Relaxed structures: P2/c MgWO4(010) on P3221 SiO2(01-11)

3 cells of MgWO4(010) on 2 of SiO2(01-11), with [001] along [2-1-10]; the film is strained by −0.6% and −2.2% in the plane and +1.6% along its normal. The learned potential PET-MAD placed the film on the substrate, for up to three pairs of terminations. DFT then relaxed up to 6 Å on each side of the interface, with the rest of the substrate held and the rest of the film rigid, and the same atoms of each slab alone.

The interface (24 Mg, 168 O, 36 Si and 24 W atoms), relaxed in r2SCAN+rVV10:
252
Lattice="4.874 0 0 0 13.6808 0 0 0 56" pbc="T T F"
O 3.545 5.478 6.971
O 1.108 12.318 6.971
O 1.809 3.472 7.77
O 4.245 10.313 7.77
Si 2.731 4.816 8.085
Si 0.294 11.656 8.085
O 4.761 1.616 8.235
O 2.324 8.456 8.235
Si 1.31 2.265 8.656
Si 3.747 9.106 8.656
O 2.303 0.99 8.784
O 4.74 7.83 8.784
Si 3.807 0.562 8.941
O 1.646 5.864 8.874
Si 1.37 7.403 8.941
O 4.083 12.705 8.874
O 3.58 4.306 9.443
O 1.143 11.146 9.443
O 1.1 2.708 10.216
O 3.537 9.549 10.216
O 4.152 0.84 10.887
O 1.715 7.68 10.887
Si 3.594 4.703 10.975
Si 1.157 11.543 10.975
O 4.586 5.973 11.258
O 2.149 12.813 11.258
Si 0.173 2.236 11.409
Si 2.61 9.077 11.409
O 2.179 5.136 11.61
O 4.616 11.976 11.61
O 4.017 3.386 11.837
Si 1.16 6.329 11.829
O 1.58 10.226 11.837
Si 3.597 13.17 11.829
O 1.107 1.922 12.664
O 3.544 8.762 12.664
O 1.107 6.646 13.405
O 3.544 13.487 13.405
Si 1.132 2.183 14.259
Si 3.569 9.024 14.259
O 4.112 5.115 14.408
O 1.675 11.955 14.408
O 2.092 3.444 14.58
O 4.529 10.285 14.58
Si 0.173 6.402 14.695
Si 2.61 13.242 14.695
O 4.529 2.519 14.81
O 2.092 9.36 14.81
O 1.675 0.849 14.982
O 4.112 7.689 14.982
Si 3.569 3.78 15.131
Si 1.132 10.621 15.131
O 1.107 6.158 15.986
O 3.544 12.998 15.986
O 3.544 4.042 16.726
O 1.107 10.882 16.726
Si 1.132 6.419 17.581
Si 3.569 13.259 17.581
O 1.675 2.51 17.729
O 4.112 9.351 17.729
O 4.529 0.84 17.902
O 2.092 7.68 17.902
Si 2.61 3.797 18.017
Si 0.173 10.638 18.017
O 4.529 6.755 18.132
O 2.092 13.595 18.132
O 1.675 5.085 18.304
O 4.112 11.925 18.304
Si 1.132 1.176 18.452
Si 3.569 8.016 18.452
O 3.544 3.553 19.307
O 1.107 10.393 19.307
O 1.107 1.437 20.048
O 3.544 8.277 20.048
Si 3.598 3.881 20.897
Si 1.139 10.73 20.881
O 2.092 12.013 21.088
O 4.569 5.168 21.16
O 4.15 13.63 21.166
Si 0.213 1.245 21.367
O 2.085 4.213 21.353
O 1.754 6.831 21.367
Si 2.687 8.153 21.427
O 4.522 11.026 21.399
O 4.137 2.53 21.586
O 1.733 9.437 21.643
Si 1.144 5.418 21.848
Si 3.539 12.266 21.766
O 1.21 1.124 22.629
O 3.66 8.091 22.732
O 3.392 12.327 23.337
O 3.615 4.202 23.52
O 0.997 5.446 23.491
Si 1.157 1.276 24.245
Si 4.545 5.228 24.4
Si 3.606 8.145 24.352
O 4.491 1.702 24.604
O 2.034 2.562 24.745
Si 3.563 3.017 24.679
Si 2.807 12.392 24.848
O 4.022 6.662 24.883
O 2.132 8.467 24.919
O 1.739 13.63 24.884
O 4.59 9.268 24.995
O 1.835 11.059 25.013
Si 1.214 9.683 25.485
O 4.373 4.135 25.685
O 4.034 12.5 25.813
O 1.051 9.676 27.161
O 1.047 0.651 27.433
O 2.837 2.769 27.425
O 1.213 5.137 27.43
O 2.849 7.384 27.443
Mg 4.328 13.118 27.589
Mg 4.455 3.964 27.745
O 2.467 12.09 27.657
Mg 4.372 8.506 27.979
W 1.95 1.694 28.521
W 2.016 6.252 28.527
W 1.792 10.848 28.614
O 3.451 0.616 28.986
O 0.433 2.721 29.037
O 3.533 5.204 28.998
O 0.489 7.252 29.028
O 3.305 9.768 28.966
O 0.181 11.748 28.962
O 1.013 0.617 30.199
O 2.834 2.653 30.221
O 1.072 5.21 30.228
O 2.889 7.23 30.215
O 0.862 9.702 30.151
O 2.645 11.716 30.254
W 4.361 1.622 30.631
W 4.394 6.155 30.664
W 4.243 10.753 30.656
Mg 1.905 3.887 31.506
Mg 1.875 8.433 31.491
Mg 1.88 13.088 31.534
O 0.167 11.909 31.742
O 3.612 0.445 31.769
O 0.207 2.787 31.79
O 3.614 5.008 31.782
O 0.207 7.363 31.801
O 3.542 9.567 31.782
O 1.166 0.455 33.176
O 2.615 2.788 33.176
O 1.166 5.015 33.176
O 2.615 7.348 33.176
O 1.166 9.575 33.176
O 2.615 11.909 33.176
Mg 4.325 3.905 33.444
Mg 4.325 8.465 33.444
Mg 4.325 13.025 33.444
W 1.888 1.623 34.32
W 1.888 6.184 34.32
W 1.888 10.744 34.32
O 0.344 2.638 34.748
O 0.344 7.198 34.748
O 0.344 11.758 34.748
O 3.433 0.609 34.752
O 3.433 5.169 34.752
O 3.433 9.729 34.752
O 0.997 0.611 35.961
O 2.78 2.638 35.961
O 0.997 5.171 35.961
O 2.78 7.198 35.961
O 0.997 9.731 35.961
O 2.78 11.759 35.961
W 4.324 1.623 36.39
W 4.324 6.183 36.39
W 4.324 10.743 36.39
Mg 1.889 3.904 37.266
Mg 1.889 8.464 37.266
Mg 1.889 13.025 37.266
O 3.603 0.456 37.535
O 0.177 2.788 37.533
O 3.603 5.016 37.535
O 0.177 7.348 37.533
O 3.603 9.577 37.535
O 0.177 11.909 37.533
O 1.166 0.455 38.916
O 2.615 2.788 38.917
O 1.166 5.015 38.916
O 2.615 7.348 38.917
O 1.166 9.575 38.916
O 2.615 11.909 38.917
Mg 4.325 3.905 39.184
Mg 4.325 8.465 39.184
Mg 4.325 13.025 39.184
W 1.888 1.623 40.06
W 1.888 6.184 40.06
W 1.888 10.744 40.06
O 3.433 0.609 40.492
O 0.344 2.638 40.488
O 3.433 5.169 40.492
O 0.344 7.198 40.488
O 3.433 9.729 40.492
O 0.344 11.758 40.488
O 0.997 0.611 41.701
O 2.78 2.638 41.701
O 0.997 5.171 41.701
O 2.78 7.198 41.701
O 0.997 9.731 41.701
O 2.78 11.759 41.701
W 4.324 1.623 42.131
W 4.324 6.183 42.131
W 4.324 10.743 42.131
Mg 1.889 3.904 43.007
Mg 1.889 8.464 43.007
Mg 1.889 13.025 43.007
O 3.603 0.456 43.275
O 0.177 2.788 43.273
O 3.603 5.016 43.275
O 0.177 7.348 43.273
O 3.603 9.577 43.275
O 0.177 11.909 43.273
O 1.144 0.449 44.651
O 2.635 2.794 44.651
O 1.144 5.009 44.651
O 2.635 7.354 44.651
O 1.144 9.57 44.651
O 2.635 11.914 44.651
Mg 4.325 3.904 44.946
Mg 4.325 8.465 44.946
Mg 4.325 13.025 44.946
W 1.888 1.622 45.77
W 1.888 6.183 45.77
W 1.888 10.743 45.77
O 3.396 0.602 46.249
O 0.376 2.639 46.245
O 3.396 5.163 46.249
O 0.376 7.199 46.245
O 3.396 9.723 46.249
O 0.376 11.76 46.245
O 0.942 0.599 47.424
O 2.83 2.645 47.424
O 0.942 5.159 47.424
O 2.83 7.206 47.424
O 0.942 9.719 47.424
O 2.83 11.766 47.424
W 4.324 1.624 47.953
W 4.324 6.184 47.953
W 4.324 10.744 47.953
Mg 1.888 3.904 48.522
Mg 1.888 8.464 48.522
Mg 1.888 13.025 48.522
O 3.443 0.522 49.037
O 0.336 2.724 49.034
O 3.443 5.082 49.037
O 0.336 7.284 49.034
O 3.443 9.643 49.037
O 0.336 11.845 49.034

The strained slab of P2/c MgWO4(010) alone (24 Mg, 96 O and 24 W atoms), relaxed in r2SCAN+rVV10:
144
Lattice="4.874 0 0 0 13.6808 0 0 0 35.84" pbc="T T F"
O 1.015 0.506 7.107
O 2.762 2.713 7.107
O 1.015 5.067 7.107
O 2.762 7.273 7.107
O 1.015 9.627 7.107
O 2.762 11.833 7.107
Mg 4.325 3.89 7.602
Mg 4.325 8.45 7.601
Mg 4.325 13.01 7.602
W 1.889 1.61 8.195
W 1.889 6.17 8.195
W 1.889 10.73 8.195
O 3.387 0.583 8.713
O 0.39 2.636 8.713
O 3.387 5.143 8.713
O 0.39 7.196 8.713
O 3.387 9.703 8.713
O 0.39 11.757 8.713
O 0.972 0.595 9.895
O 2.806 2.624 9.894
O 0.972 5.156 9.895
O 2.806 7.184 9.895
O 0.972 9.716 9.895
O 2.806 11.745 9.894
W 4.326 1.61 10.361
W 4.326 6.17 10.361
W 4.326 10.73 10.361
Mg 1.89 3.89 11.196
Mg 1.89 8.45 11.196
Mg 1.89 13.01 11.196
O 3.584 0.438 11.483
O 0.195 2.782 11.482
O 3.584 4.998 11.483
O 0.195 7.342 11.482
O 3.584 9.558 11.483
O 0.195 11.903 11.482
O 1.166 0.442 12.871
O 2.615 2.775 12.871
O 1.166 5.003 12.871
O 2.615 7.336 12.871
O 1.166 9.563 12.871
O 2.615 11.896 12.871
Mg 4.326 3.892 13.138
Mg 4.326 8.453 13.138
Mg 4.326 13.013 13.138
W 1.888 1.611 14.014
W 1.888 6.171 14.014
W 1.888 10.731 14.014
O 3.433 0.596 14.446
O 0.344 2.625 14.442
O 3.433 5.156 14.446
O 0.344 7.185 14.442
O 3.433 9.716 14.446
O 0.344 11.745 14.442
O 0.997 0.598 15.655
O 2.78 2.626 15.655
O 0.997 5.158 15.655
O 2.78 7.186 15.655
O 0.997 9.719 15.655
O 2.78 11.746 15.655
W 4.325 1.61 16.085
W 4.325 6.17 16.085
W 4.325 10.731 16.085
Mg 1.889 3.891 16.961
Mg 1.889 8.452 16.961
Mg 1.889 13.012 16.961
O 3.603 0.443 17.23
O 0.177 2.776 17.228
O 3.603 5.004 17.23
O 0.177 7.336 17.228
O 3.603 9.564 17.23
O 0.177 11.896 17.228
O 1.166 0.442 18.611
O 2.615 2.775 18.611
O 1.166 5.003 18.611
O 2.615 7.336 18.611
O 1.166 9.563 18.611
O 2.615 11.896 18.611
Mg 4.326 3.892 18.879
Mg 4.326 8.453 18.879
Mg 4.326 13.013 18.879
W 1.888 1.611 19.754
W 1.888 6.171 19.754
W 1.888 10.731 19.754
O 3.433 0.596 20.186
O 0.344 2.625 20.182
O 3.433 5.156 20.186
O 0.344 7.185 20.182
O 3.433 9.716 20.186
O 0.344 11.745 20.182
O 0.997 0.598 21.395
O 2.78 2.626 21.396
O 0.997 5.158 21.395
O 2.78 7.186 21.396
O 0.997 9.719 21.395
O 2.78 11.746 21.396
W 4.325 1.61 21.825
W 4.325 6.17 21.825
W 4.325 10.731 21.825
Mg 1.889 3.891 22.701
Mg 1.889 8.452 22.701
Mg 1.889 13.012 22.701
O 3.603 0.443 22.97
O 0.177 2.776 22.968
O 3.603 5.004 22.97
O 0.177 7.336 22.968
O 3.603 9.564 22.97
O 0.177 11.896 22.968
O 1.145 0.436 24.345
O 2.635 2.781 24.346
O 1.145 4.997 24.345
O 2.635 7.341 24.346
O 1.145 9.557 24.345
O 2.635 11.902 24.346
Mg 4.325 3.892 24.641
Mg 4.325 8.452 24.641
Mg 4.325 13.012 24.641
W 1.888 1.61 25.465
W 1.888 6.17 25.465
W 1.888 10.73 25.465
O 3.396 0.59 25.943
O 0.377 2.626 25.94
O 3.396 5.15 25.943
O 0.377 7.187 25.94
O 3.396 9.71 25.943
O 0.377 11.747 25.94
O 0.943 0.586 27.118
O 2.83 2.633 27.119
O 0.943 5.147 27.118
O 2.83 7.193 27.119
O 0.943 9.707 27.118
O 2.83 11.753 27.119
W 4.325 1.611 27.647
W 4.325 6.171 27.647
W 4.325 10.732 27.647
Mg 1.889 3.892 28.216
Mg 1.889 8.452 28.216
Mg 1.889 13.012 28.216
O 3.444 0.51 28.731
O 0.336 2.711 28.729
O 3.444 5.07 28.731
O 0.336 7.272 28.729
O 3.444 9.63 28.731
O 0.336 11.832 28.729
